Relaxed structures: FrK3Cl4

In FrK3Cl4, every Cl atom was replaced by F, Br or I. Each began in the structure of FrK3Cl4, and the atoms and the lattice relaxed within its symmetry.

FrK3Cl4 (Cmmm), relaxed in rev-vdW-DF2 (VASP):
{"group": "Cmmm", "cell": {"a": 9.228, "b": 12.99, "c": 4.563}, "sites": [["Cl", "4h", 0.2259, 0.5, 0.5], ["Cl", "4i", 0, 0.2614, 0], ["Fr", "2a", 0, 0, 0], ["K", "2b", 0, 0.5, 0], ["K", "4f", 0.25, 0.25, 0.5]]}

FrK3Cl4 (Cmmm), relaxed in r2SCAN+SOC (our DFT code):
{"group": "Cmmm", "cell": {"a": 9.304, "b": 13.084, "c": 4.589}, "sites": [["Cl", "4h", 0.2254, 0.5, 0.5], ["Cl", "4i", 0, 0.2615, 0], ["Fr", "2a", 0, 0, 0], ["K", "2b", 0, 0.5, 0], ["K", "4f", 0.25, 0.25, 0.5]]}

FrK3Cl4 (Cmmm), relaxed in HISS+SOC (our DFT code):
{"group": "Cmmm", "cell": {"a": 9.296, "b": 13.096, "c": 4.602}, "sites": [["Cl", "4h", 0.2274, 0.5, 0.5], ["Cl", "4i", 0, 0.2606, 0], ["Fr", "2a", 0, 0, 0], ["K", "2b", 0, 0.5, 0], ["K", "4f", 0.25, 0.25, 0.5]]}

FrK3F4 (Cmmm), relaxed in PBEsol (our DFT code):
{"group": "Cmmm", "cell": {"a": 7.852, "b": 11.072, "c": 3.91}, "sites": [["F", "4h", 0.2254, 0.5, 0.5], ["F", "4i", 0, 0.2611, 0], ["Fr", "2a", 0, 0, 0], ["K", "2b", 0, 0.5, 0], ["K", "4f", 0.25, 0.25, 0.5]]}

FrK3F4 (Cmmm), relaxed in r2SCAN (our DFT code):
{"group": "Cmmm", "cell": {"a": 7.865, "b": 11.116, "c": 3.939}, "sites": [["F", "4h", 0.2235, 0.5, 0.5], ["F", "4i", 0, 0.2623, 0], ["Fr", "2a", 0, 0, 0], ["K", "2b", 0, 0.5, 0], ["K", "4f", 0.25, 0.25, 0.5]]}

FrK3F4 (Cmmm), relaxed in r2SCAN+SOC (our DFT code):
{"group": "Cmmm", "cell": {"a": 7.867, "b": 11.112, "c": 3.936}, "sites": [["F", "4h", 0.2238, 0.5, 0.5], ["F", "4i", 0, 0.2622, 0], ["Fr", "2a", 0, 0, 0], ["K", "2b", 0, 0.5, 0], ["K", "4f", 0.25, 0.25, 0.5]]}

FrK3F4 (Cmmm), relaxed in HISS+SOC (our DFT code):
{"group": "Cmmm", "cell": {"a": 7.915, "b": 11.16, "c": 3.939}, "sites": [["F", "4h", 0.2254, 0.5, 0.5], ["F", "4i", 0, 0.2612, 0], ["Fr", "2a", 0, 0, 0], ["K", "2b", 0, 0.5, 0], ["K", "4f", 0.25, 0.25, 0.5]]}

FrK3Br4 (Cmmm), relaxed in PBEsol (our DFT code):
{"group": "Cmmm", "cell": {"a": 9.62, "b": 13.556, "c": 4.768}, "sites": [["Br", "4h", 0.2279, 0.5, 0.5], ["Br", "4i", 0, 0.2604, 0], ["Fr", "2a", 0, 0, 0], ["K", "2b", 0, 0.5, 0], ["K", "4f", 0.25, 0.25, 0.5]]}

FrK3Br4 (Cmmm), relaxed in r2SCAN (our DFT code):
{"group": "Cmmm", "cell": {"a": 9.746, "b": 13.711, "c": 4.813}, "sites": [["Br", "4h", 0.2263, 0.5, 0.5], ["Br", "4i", 0, 0.2612, 0], ["Fr", "2a", 0, 0, 0], ["K", "2b", 0, 0.5, 0], ["K", "4f", 0.25, 0.25, 0.5]]}

FrK3Br4 (Cmmm), relaxed in r2SCAN+SOC (our DFT code):
{"group": "Cmmm", "cell": {"a": 9.747, "b": 13.71, "c": 4.812}, "sites": [["Br", "4h", 0.2265, 0.5, 0.5], ["Br", "4i", 0, 0.2611, 0], ["Fr", "2a", 0, 0, 0], ["K", "2b", 0, 0.5, 0], ["K", "4f", 0.25, 0.25, 0.5]]}

FrK3Br4 (Cmmm), relaxed in HISS+SOC (our DFT code):
{"group": "Cmmm", "cell": {"a": 9.738, "b": 13.724, "c": 4.827}, "sites": [["Br", "4h", 0.2285, 0.5, 0.5], ["Br", "4i", 0, 0.2601, 0], ["Fr", "2a", 0, 0, 0], ["K", "2b", 0, 0.5, 0], ["K", "4f", 0.25, 0.25, 0.5]]}

FrK3I4 (Cmmm), relaxed in PBEsol (our DFT code):
{"group": "Cmmm", "cell": {"a": 10.255, "b": 14.455, "c": 5.089}, "sites": [["Fr", "2a", 0, 0, 0], ["I", "4h", 0.2292, 0.5, 0.5], ["I", "4i", 0, 0.26, 0], ["K", "2b", 0, 0.5, 0], ["K", "4f", 0.25, 0.25, 0.5]]}

FrK3I4 (Cmmm), relaxed in rev-vdW-DF2 (VASP):
{"group": "Cmmm", "cell": {"a": 10.303, "b": 14.51, "c": 5.106}, "sites": [["Fr", "2a", 0, 0, 0], ["I", "4h", 0.2284, 0.5, 0.5], ["I", "4i", 0, 0.2605, 0], ["K", "2b", 0, 0.5, 0], ["K", "4f", 0.25, 0.25, 0.5]]}

FrK3I4 (Cmmm), relaxed in r2SCAN+SOC (our DFT code):
{"group": "Cmmm", "cell": {"a": 10.42, "b": 14.664, "c": 5.152}, "sites": [["Fr", "2a", 0, 0, 0], ["I", "4h", 0.2283, 0.5, 0.5], ["I", "4i", 0, 0.2604, 0], ["K", "2b", 0, 0.5, 0], ["K", "4f", 0.25, 0.25, 0.5]]}

FrK3I4 (Cmmm), relaxed in HISS+SOC (our DFT code):
{"group": "Cmmm", "cell": {"a": 10.406, "b": 14.673, "c": 5.166}, "sites": [["Fr", "2a", 0, 0, 0], ["I", "4h", 0.23, 0.5, 0.5], ["I", "4i", 0, 0.2595, 0], ["K", "2b", 0, 0.5, 0], ["K", "4f", 0.25, 0.25, 0.5]]}

FrK3Br4 (Cmmm), held on the lattice of FrK3Cl4, relaxed in HSE06 (our DFT code):
{"group": "Cmmm", "cell": {"a": 9.347, "b": 13.178, "c": 4.636}, "sites": [["Br", "4h", 0.2256, 0.5, 0.5], ["Br", "4i", 0, 0.2616, 0], ["Fr", "2a", 0, 0, 0], ["K", "2b", 0, 0.5, 0], ["K", "4f", 0.25, 0.25, 0.5]]}

FrK3Br4 (Cmmm), held on the lattice of FrK3Cl4, relaxed in PBEsol (our DFT code):
{"group": "Cmmm", "cell": {"a": 9.193, "b": 12.953, "c": 4.554}, "sites": [["Br", "4h", 0.2249, 0.5, 0.5], ["Br", "4i", 0, 0.262, 0], ["Fr", "2a", 0, 0, 0], ["K", "2b", 0, 0.5, 0], ["K", "4f", 0.25, 0.25, 0.5]]}

FrK3Br4 (Cmmm), held on the lattice of FrK3Cl4, relaxed in r2SCAN (our DFT code):
{"group": "Cmmm", "cell": {"a": 9.298, "b": 13.086, "c": 4.594}, "sites": [["Br", "4h", 0.2237, 0.5, 0.5], ["Br", "4i", 0, 0.2625, 0], ["Fr", "2a", 0, 0, 0], ["K", "2b", 0, 0.5, 0], ["K", "4f", 0.25, 0.25, 0.5]]}

FrK3Br4 (Cmmm), held on the lattice of FrK3Cl4, relaxed in r2SCAN+SOC (our DFT code):
{"group": "Cmmm", "cell": {"a": 9.301, "b": 13.083, "c": 4.591}, "sites": [["Br", "4h", 0.2239, 0.5, 0.5], ["Br", "4i", 0, 0.2624, 0], ["Fr", "2a", 0, 0, 0], ["K", "2b", 0, 0.5, 0], ["K", "4f", 0.25, 0.25, 0.5]]}

FrK3Br4 (Cmmm), held on the lattice of FrK3Cl4, relaxed in HISS+SOC (our DFT code):
{"group": "Cmmm", "cell": {"a": 9.297, "b": 13.096, "c": 4.602}, "sites": [["Br", "4h", 0.2254, 0.5, 0.5], ["Br", "4i", 0, 0.2617, 0], ["Fr", "2a", 0, 0, 0], ["K", "2b", 0, 0.5, 0], ["K", "4f", 0.25, 0.25, 0.5]]}
